Relaxed structures from a DFT study of SiCl2N(C(CH3)(NCH3))(CH3) adsorbed on Ni-terminated δ-Ni2Si(100) (axes b < a < c)

They can include metastable forms and reference structures, such as a clean host or a free molecule. Learned potentials proposed many of the starting structures, and made any amorphous part.

A slab (C4Cl2H9N2Ni48Si25), relaxed in rev-vdW-DF2 with the first 32 atoms held:
90
Lattice="10.2355 0 0 -0.551 10.2207 0 0 0 25" pbc="T T F"
Ni 0.311 1.679 6
Ni 7.85 4.234 6
Ni 5.154 6.789 6
Ni 2.457 9.344 6
Ni 4.737 0.949 6.646
Ni 2.041 3.504 6.646
Ni 9.58 6.059 6.646
Ni 6.883 8.614 6.646
Si 9.008 0.055 6.872
Si 6.311 2.61 6.872
Si 3.615 5.165 6.872
Si 0.918 7.72 6.872
Si 2.542 1.332 7.232
Si -0.155 3.887 7.232
Si 7.384 6.443 7.232
Si 4.687 8.998 7.232
Ni 8.507 2.226 7.459
Ni 5.81 4.782 7.459
Ni 3.114 7.337 7.459
Ni 0.417 9.892 7.459
Ni 6.777 0.401 8.104
Ni 4.081 2.956 8.104
Ni 1.384 5.511 8.104
Ni 8.923 8.067 8.104
Ni 0.762 2.154 8.508
Ni 8.3 4.709 8.508
Ni 5.604 7.264 8.508
Ni 2.907 9.819 8.508
Ni 9.268 0.329 9.154
Ni 6.571 2.884 9.154
Ni 3.874 5.439 9.154
Ni 1.178 7.994 9.154
Si 2.301 3.779 9.334
Si 9.842 6.327 9.322
Si 4.996 1.217 9.362
Si 7.133 8.897 9.361
Si 8.736 2.473 9.775
Si 6.029 5.023 9.789
Si 3.347 7.579 9.781
Si 0.654 10.127 9.777
Ni 2.778 1.581 9.914
Ni 0.087 4.139 9.919
Ni 7.614 6.704 9.902
Ni 4.928 9.244 9.96
Ni 4.505 3.383 10.532
Ni 1.836 5.971 10.549
Ni 7.176 0.862 10.586
Ni 9.325 8.498 10.572
Ni 0.353 1.727 11.032
Ni 7.88 4.275 11.025
Ni 5.169 6.833 11.036
Ni 2.536 9.374 11.033
Ni 4.733 0.928 11.621
Ni 2.021 3.493 11.558
Ni 9.56 6.039 11.551
Ni 6.806 8.576 11.648
Si 9.013 0.056 11.982
Si 0.862 7.632 12.149
Si 2.528 1.339 12.23
Ni 8.479 2.237 12.22
Ni 5.771 4.756 12.225
Si 7.386 6.372 12.178
Ni 0.428 9.856 12.182
Si 6.233 2.559 12.275
Si -0.169 3.879 12.255
Si 3.541 5.087 12.261
Ni 3.081 7.29 12.303
Si 4.609 9.034 12.358
Ni 4.028 2.938 12.906
Ni 1.333 5.461 12.896
Ni 6.846 0.365 12.994
Ni 8.87 8.051 12.967
Si 6.952 8.642 14.013
N 3.963 8.445 14.091
H 2.831 10.198 14.283
H 1.914 8.735 14.706
N 5.902 7.354 14.789
C 2.899 9.218 14.773
C 4.577 7.516 14.865
H 7.553 6.093 15.137
H 5.98 5.277 15.195
Cl 6.819 0.189 15.303
Cl 8.815 8.397 15.269
H 3.902 5.609 15.544
C 6.515 6.198 15.467
H 2.71 6.906 15.736
C 3.776 6.672 15.808
H 3.179 9.387 15.823
H 6.505 6.337 16.56
H 4.117 6.799 16.847

A slab (C4Cl2H9N2Ni48Si25), relaxed in rev-vdW-DF2 with the first 32 atoms held:
90
Lattice="10.2355 0 0 -0.551 10.2207 0 0 0 25" pbc="T T F"
Ni 0.311 1.679 6
Ni 7.85 4.234 6
Ni 5.154 6.789 6
Ni 2.457 9.344 6
Ni 4.737 0.949 6.646
Ni 2.041 3.504 6.646
Ni 9.58 6.059 6.646
Ni 6.883 8.614 6.646
Si 9.008 0.055 6.872
Si 6.311 2.61 6.872
Si 3.615 5.165 6.872
Si 0.918 7.72 6.872
Si 2.542 1.332 7.232
Si -0.155 3.887 7.232
Si 7.384 6.443 7.232
Si 4.687 8.998 7.232
Ni 8.507 2.226 7.459
Ni 5.81 4.782 7.459
Ni 3.114 7.337 7.459
Ni 0.417 9.892 7.459
Ni 6.777 0.401 8.104
Ni 4.081 2.956 8.104
Ni 1.384 5.511 8.104
Ni 8.923 8.067 8.104
Ni 0.762 2.154 8.508
Ni 8.3 4.709 8.508
Ni 5.604 7.264 8.508
Ni 2.907 9.819 8.508
Ni 9.268 0.329 9.154
Ni 6.571 2.884 9.154
Ni 3.874 5.439 9.154
Ni 1.178 7.994 9.154
Si 9.839 6.324 9.283
Si 7.133 8.897 9.327
Si 4.991 1.228 9.356
Si 2.308 3.765 9.359
Si 8.736 2.47 9.796
Si 6.038 5.024 9.787
Si 3.351 7.571 9.781
Si 0.653 10.144 9.754
Ni 0.079 4.126 9.919
Ni 7.631 6.707 9.881
Ni 4.919 9.252 9.929
Ni 2.776 1.577 9.957
Ni 7.183 0.863 10.533
Ni 4.507 3.399 10.539
Ni 1.825 5.889 10.573
Ni 9.345 8.561 10.596
Ni 5.239 6.849 11.026
Ni 2.459 9.381 11.034
Ni 0.343 1.64 11.071
Ni 7.873 4.291 11.058
Ni 9.559 6.058 11.502
Ni 4.714 0.919 11.588
Ni 1.977 3.471 11.6
Ni 6.9 8.604 11.565
Si 0.908 7.667 11.957
Si 8.955 0.012 12.196
Ni 8.477 2.228 12.222
Si -0.182 3.918 12.24
Ni 5.756 4.776 12.24
Si 7.376 6.428 12.188
Ni 3.149 7.305 12.176
Si 2.512 1.295 12.302
Si 6.235 2.556 12.286
Si 3.503 5.067 12.276
Si 4.703 8.99 12.257
Ni 0.406 9.831 12.426
Ni 6.763 0.378 12.889
Ni 4.034 2.909 12.89
Ni 1.321 5.608 12.995
Ni 8.938 8.009 12.998
Si 0.338 8.991 14.489
H 2.983 9.733 14.826
H 1.235 3.648 14.885
N 1.392 5.745 14.928
N 1.731 8.065 15.102
Cl 8.91 7.721 15.278
H 3.804 8.297 15.466
C 2.879 8.89 15.526
C 1.221 4.457 15.621
C 1.656 6.79 15.663
Cl 0.69 0.372 15.865
H 0.25 4.43 16.145
H 2.024 4.273 16.351
H 2.766 9.307 16.54
C 1.887 6.674 17.149
H 2.812 6.12 17.379
H 1.056 6.121 17.613
H 1.944 7.662 17.616

A slab (C4Cl2H9N2Ni48Si25), relaxed in rev-vdW-DF2 with the first 32 atoms held:
90
Lattice="10.2355 0 0 -0.551 10.2207 0 0 0 25" pbc="T T F"
Ni 0.311 1.679 6
Ni 7.85 4.234 6
Ni 5.154 6.789 6
Ni 2.457 9.344 6
Ni 4.737 0.949 6.646
Ni 2.041 3.504 6.646
Ni 9.58 6.059 6.646
Ni 6.883 8.614 6.646
Si 9.008 0.055 6.872
Si 6.311 2.61 6.872
Si 3.615 5.165 6.872
Si 0.918 7.72 6.872
Si 2.542 1.332 7.232
Si -0.155 3.887 7.232
Si 7.384 6.443 7.232
Si 4.687 8.998 7.232
Ni 8.507 2.226 7.459
Ni 5.81 4.782 7.459
Ni 3.114 7.337 7.459
Ni 0.417 9.892 7.459
Ni 6.777 0.401 8.104
Ni 4.081 2.956 8.104
Ni 1.384 5.511 8.104
Ni 8.923 8.067 8.104
Ni 0.762 2.154 8.508
Ni 8.3 4.709 8.508
Ni 5.604 7.264 8.508
Ni 2.907 9.819 8.508
Ni 9.268 0.329 9.154
Ni 6.571 2.884 9.154
Ni 3.874 5.439 9.154
Ni 1.178 7.994 9.154
Si 4.987 1.213 9.273
Si 2.288 3.788 9.333
Si 7.154 8.882 9.341
Si 9.843 6.334 9.363
Si 6.053 5.045 9.717
Si 8.745 2.481 9.761
Si 3.362 7.565 9.808
Si 0.649 10.139 9.796
Ni 2.776 1.596 9.909
Ni 0.075 4.138 9.947
Ni 7.621 6.693 9.938
Ni 4.934 9.243 9.902
Ni 1.793 5.969 10.534
Ni 9.354 8.498 10.528
Ni 7.261 0.827 10.588
Ni 4.489 3.5 10.598
Ni 7.814 4.262 11.017
Ni 0.28 1.717 11.07
Ni 5.203 6.661 11.139
Ni 2.495 9.361 11.051
Ni 4.698 0.917 11.487
Ni 2.029 3.47 11.56
Ni 9.543 6.014 11.594
Ni 6.829 8.602 11.577
Si 6.233 2.567 11.851
Si 2.52 1.305 12.221
Si 3.599 5.074 12.25
Si 7.352 6.424 12.248
Ni 3.092 7.291 12.246
Si 4.655 8.978 12.216
Ni 0.388 9.852 12.218
Si 8.382 10.217 12.22
Si -0.168 3.855 12.29
Si 0.848 7.633 12.299
Ni 8.437 2.245 12.379
Ni 5.877 4.681 12.662
Ni 1.369 5.454 12.88
Ni 8.873 8.039 12.87
Ni 6.684 0.436 12.972
Ni 4.102 2.88 12.951
Si 7.61 2.467 14.383
N 6.427 3.903 14.733
H 8.036 5.279 14.751
N 4.219 3.104 14.857
H 2.155 2.785 14.965
Cl 6.483 0.761 15.262
H 6.482 5.941 15.321
C 7.142 5.063 15.351
C 5.271 3.514 15.491
C 3.031 2.699 15.617
H 3.128 1.643 15.925
Cl 9.045 2.615 15.949
H 7.466 4.871 16.383
H 2.868 3.325 16.506
C 5.369 3.552 16.992
H 6.404 3.382 17.313
H 4.741 2.775 17.442
H 5.046 4.527 17.393

A slab (C4Cl2H9N2Ni48Si25), relaxed in rev-vdW-DF2 with the first 32 atoms held:
90
Lattice="10.2355 0 0 -0.551 10.2207 0 0 0 25" pbc="T T F"
Ni 0.311 1.679 6
Ni 7.85 4.234 6
Ni 5.154 6.789 6
Ni 2.457 9.344 6
Ni 4.737 0.949 6.646
Ni 2.041 3.504 6.646
Ni 9.58 6.059 6.646
Ni 6.883 8.614 6.646
Si 9.008 0.055 6.872
Si 6.311 2.61 6.872
Si 3.615 5.165 6.872
Si 0.918 7.72 6.872
Si 2.542 1.332 7.232
Si -0.155 3.887 7.232
Si 7.384 6.443 7.232
Si 4.687 8.998 7.232
Ni 8.507 2.226 7.459
Ni 5.81 4.782 7.459
Ni 3.114 7.337 7.459
Ni 0.417 9.892 7.459
Ni 6.777 0.401 8.104
Ni 4.081 2.956 8.104
Ni 1.384 5.511 8.104
Ni 8.923 8.067 8.104
Ni 0.762 2.154 8.508
Ni 8.3 4.709 8.508
Ni 5.604 7.264 8.508
Ni 2.907 9.819 8.508
Ni 9.268 0.329 9.154
Ni 6.571 2.884 9.154
Ni 3.874 5.439 9.154
Ni 1.178 7.994 9.154
Si 5.005 1.216 9.326
Si 2.298 3.779 9.319
Si 9.833 6.338 9.341
Si 7.144 8.891 9.357
Si 6.06 5.047 9.703
Si 8.723 2.475 9.803
Si 3.345 7.576 9.779
Si 0.649 10.14 9.784
Ni 2.795 1.607 9.914
Ni 0.077 4.13 9.916
Ni 7.622 6.694 9.932
Ni 4.921 9.239 9.936
Ni 7.208 0.829 10.531
Ni 9.338 8.517 10.528
Ni 4.616 3.45 10.632
Ni 1.754 5.969 10.575
Ni 0.339 1.703 11.05
Ni 2.497 9.392 11.034
Ni 7.709 4.261 11.119
Ni 5.212 6.743 11.054
Ni 4.729 0.953 11.554
Ni 2.015 3.476 11.56
Ni 9.549 5.99 11.575
Ni 6.84 8.581 11.584
Si 3.63 5.151 11.926
Si 2.526 1.259 12.194
Ni 8.472 2.181 12.234
Si 6.247 2.575 12.245
Si 10.012 3.855 12.21
Si 7.352 6.395 12.238
Ni 3.084 7.33 12.187
Si 0.83 7.626 12.196
Ni 0.38 9.842 12.233
Si 4.661 8.995 12.271
Si 8.377 10.188 12.307
Ni 5.748 4.791 12.753
Ni 6.728 0.375 12.893
Ni 8.875 8.004 12.868
Ni 3.993 2.911 12.956
Ni 1.428 5.381 12.99
Si 2.191 3.616 14.154
N 5.392 5.089 14.694
H 5.779 7.15 14.696
N 3.885 3.294 14.922
H 7.164 6.122 15.116
H 3.558 1.225 15.201
Cl 0.951 2.356 15.275
Cl 1.716 5.598 15.265
C 6.081 6.253 15.26
C 4.614 4.393 15.459
H 5.165 1.802 15.7
C 4.09 2.042 15.7
H 5.883 6.416 16.326
H 3.719 2.12 16.733
C 4.408 4.665 16.929
H 4.161 5.721 17.093
H 3.575 4.071 17.319
H 5.313 4.43 17.511

A slab (C4Cl2H9N2Ni48Si25), relaxed in rev-vdW-DF2 with the first 32 atoms held:
90
Lattice="10.2355 0 0 -0.551 10.2207 0 0 0 25" pbc="T T F"
Ni 0.311 1.679 6
Ni 7.85 4.234 6
Ni 5.154 6.789 6
Ni 2.457 9.344 6
Ni 4.737 0.949 6.646
Ni 2.041 3.504 6.646
Ni 9.58 6.059 6.646
Ni 6.883 8.614 6.646
Si 9.008 0.055 6.872
Si 6.311 2.61 6.872
Si 3.615 5.165 6.872
Si 0.918 7.72 6.872
Si 2.542 1.332 7.232
Si -0.155 3.887 7.232
Si 7.384 6.443 7.232
Si 4.687 8.998 7.232
Ni 8.507 2.226 7.459
Ni 5.81 4.782 7.459
Ni 3.114 7.337 7.459
Ni 0.417 9.892 7.459
Ni 6.777 0.401 8.104
Ni 4.081 2.956 8.104
Ni 1.384 5.511 8.104
Ni 8.923 8.067 8.104
Ni 0.762 2.154 8.508
Ni 8.3 4.709 8.508
Ni 5.604 7.264 8.508
Ni 2.907 9.819 8.508
Ni 9.268 0.329 9.154
Ni 6.571 2.884 9.154
Ni 3.874 5.439 9.154
Ni 1.178 7.994 9.154
Si 4.987 1.216 9.248
Si 2.287 3.788 9.366
Si 9.844 6.327 9.365
Si 7.151 8.882 9.354
Si 8.749 2.479 9.754
Si 6.028 5.034 9.787
Si 3.345 7.572 9.791
Si 0.646 10.13 9.793
Ni 2.767 1.582 9.902
Ni 7.623 6.691 9.938
Ni 4.936 9.252 9.893
Ni 0.079 4.135 9.964
Ni 1.806 5.955 10.541
Ni 9.353 8.495 10.533
Ni 7.261 0.846 10.588
Ni 4.435 3.429 10.578
Ni 7.884 4.255 11.02
Ni 5.216 6.869 11.031
Ni 0.289 1.707 11.051
Ni 2.498 9.352 11.067
Ni 4.722 0.921 11.441
Ni 2.025 3.432 11.612
Ni 9.553 6.031 11.598
Ni 6.845 8.645 11.606
Si 6.273 2.607 11.915
Si 8.945 0 12.209
Si 2.546 1.282 12.212
Ni 5.777 4.804 12.216
Ni 3.119 7.266 12.24
Si 4.653 9.009 12.219
Ni 0.397 9.854 12.218
Si -0.175 3.855 12.31
Si 3.533 5.021 12.323
Si 7.375 6.456 12.273
Si 0.874 7.64 12.296
Ni 8.469 2.216 12.401
Ni 1.349 5.461 12.896
Ni 8.897 8.051 12.89
Ni 6.634 0.504 12.971
Ni 4.202 2.798 12.973
Si 7.898 2.108 14.516
N 4.411 2.349 14.849
H 2.528 3.284 14.904
N 6.407 1.021 14.951
H 6.943 9.432 15.106
Cl 7.353 3.951 15.401
C 5.304 1.714 15.546
C 3.33 3.018 15.601
H 5.243 9.325 15.62
C 6.147 9.951 15.652
Cl 9.384 1.395 15.834
H 3.707 3.946 16.063
H 2.909 2.366 16.38
H 6.479 10.09 16.69
C 5.277 1.718 17.054
H 4.917 2.682 17.429
H 4.614 0.931 17.451
H 6.282 1.555 17.459
